Relaxed structures: P6/mmm ZrB2(0001) on P63/mmc GaSe(0001)

4 cells of ZrB2(0001) on 3 of GaSe(0001), with [2-1-10] along [1-100]; the film is strained by +2.8% and +2.8% in the plane and −1.3% along its normal. The learned potential PET-MAD placed the film on the substrate, for up to three pairs of terminations. DFT then relaxed up to 6 Å on each side of the interface, with the rest of the substrate held and the rest of the film rigid, and the same atoms of each slab alone.

The interface (32 B, 18 Ga, 18 Se and 16 Zr atoms), relaxed in r2SCAN+rVV10:
84
Lattice="0 6.5082 0 -5.6362 -3.2541 0 0 0 50.4" pbc="T T F"
Se -1.88 -1.081 7.459
Se -3.759 2.173 7.459
Se -0.001 2.173 7.459
Ga -3.76 -2.167 8.622
Ga -1.881 1.087 8.622
Ga -0.002 4.341 8.622
Ga -5.635 1.085 11.062
Ga -1.878 1.085 11.062
Ga -3.756 4.339 11.062
Se -1.879 -1.085 12.224
Se -3.757 2.169 12.224
Se 0 2.169 12.224
Se -3.757 -2.169 15.483
Se -1.879 1.085 15.483
Se 0 4.339 15.483
Ga -1.879 -1.085 16.643
Ga -3.757 2.169 16.643
Ga 0 2.169 16.643
Ga -1.879 -1.085 19.076
Ga -3.757 2.169 19.076
Ga 0 2.169 19.076
Se -3.757 -2.169 20.236
Se -1.879 1.085 20.236
Se 0 4.339 20.236
Se -1.879 -1.085 23.495
Se -3.757 2.169 23.495
Se 0 2.169 23.495
Ga -1.863 1.038 24.63
Ga -0.002 4.398 24.623
Ga -3.786 -2.166 24.731
Ga -1.643 1.721 26.941
Ga -0.343 3.896 26.98
Ga -3.77 3.791 27.303
Se -3.812 1.275 28.219
Se -1.828 4.623 28.948
Se -0.11 1.191 28.963
Zr -3.829 -1.914 30.947
Zr -1.027 -0.3 30.986
Zr -3.832 1.34 30.965
Zr -1.012 2.95 30.951
B -4.773 -0.296 32.629
B -2.903 -0.294 32.637
B -1.961 1.33 32.634
B -0.072 1.332 32.645
B -4.771 2.96 32.633
B -2.897 2.961 32.629
B -1.961 4.578 32.645
B -0.077 4.582 32.633
Zr -3.837 -1.924 34.385
Zr -1.019 -0.298 34.385
Zr -3.836 1.33 34.385
Zr -1.017 2.956 34.382
B -4.776 -0.297 36.131
B -2.897 -0.297 36.131
B -1.958 1.33 36.131
B -0.079 1.33 36.131
B -4.776 2.957 36.131
B -2.897 2.957 36.131
B -1.958 4.584 36.131
B -0.079 4.584 36.131
Zr -3.836 -1.924 37.882
Zr -1.018 -0.297 37.882
Zr -3.836 1.33 37.882
Zr -1.018 2.957 37.882
B -4.776 -0.298 39.617
B -2.897 -0.298 39.617
B -1.958 1.329 39.617
B -0.079 1.329 39.617
B -4.776 2.956 39.617
B -2.897 2.956 39.617
B -1.958 4.583 39.617
B -0.079 4.583 39.617
Zr -3.837 -1.927 41.39
Zr -1.019 -0.3 41.39
Zr -3.837 1.327 41.39
Zr -1.019 2.954 41.39
B -4.776 -0.298 42.971
B -2.898 -0.301 42.969
B -1.958 1.329 42.971
B -0.08 1.326 42.969
B -4.776 2.956 42.971
B -2.898 2.953 42.969
B -1.958 4.583 42.971
B -0.08 4.58 42.969

The strained slab of P6/mmm ZrB2(0001) alone (32 B and 16 Zr atoms), relaxed in r2SCAN+rVV10:
48
Lattice="0 6.5082 0 -5.6362 -3.2541 0 0 0 25.6" pbc="T T F"
Zr -3.859 -1.928 6.82
Zr -1.041 -0.301 6.82
Zr -3.859 1.326 6.82
Zr -1.041 2.953 6.82
B -4.799 -0.301 8.481
B -2.92 -0.301 8.481
B -1.981 1.326 8.481
B -0.101 1.327 8.481
B -4.799 2.953 8.481
B -2.92 2.953 8.481
B -1.981 4.58 8.481
B -0.101 4.581 8.481
Zr -3.859 -1.928 10.24
Zr -1.041 -0.301 10.24
Zr -3.859 1.326 10.24
Zr -1.041 2.953 10.24
B -4.798 -0.301 11.985
B -2.92 -0.301 11.985
B -1.98 1.326 11.985
B -0.102 1.326 11.985
B -4.798 2.953 11.985
B -2.92 2.953 11.985
B -1.98 4.58 11.985
B -0.102 4.58 11.985
Zr -3.859 -1.928 13.735
Zr -1.041 -0.301 13.735
Zr -3.859 1.326 13.735
Zr -1.041 2.953 13.735
B -4.799 -0.302 15.47
B -2.92 -0.302 15.471
B -1.981 1.325 15.47
B -0.102 1.325 15.471
B -4.799 2.952 15.47
B -2.92 2.952 15.471
B -1.981 4.579 15.47
B -0.102 4.58 15.471
Zr -3.86 -1.93 17.244
Zr -1.042 -0.303 17.244
Zr -3.86 1.324 17.244
Zr -1.042 2.951 17.244
B -4.799 -0.302 18.824
B -2.921 -0.305 18.822
B -1.981 1.325 18.824
B -0.102 1.322 18.822
B -2.921 2.949 18.822
B -4.799 2.952 18.824
B -1.981 4.579 18.824
B -0.102 4.576 18.822
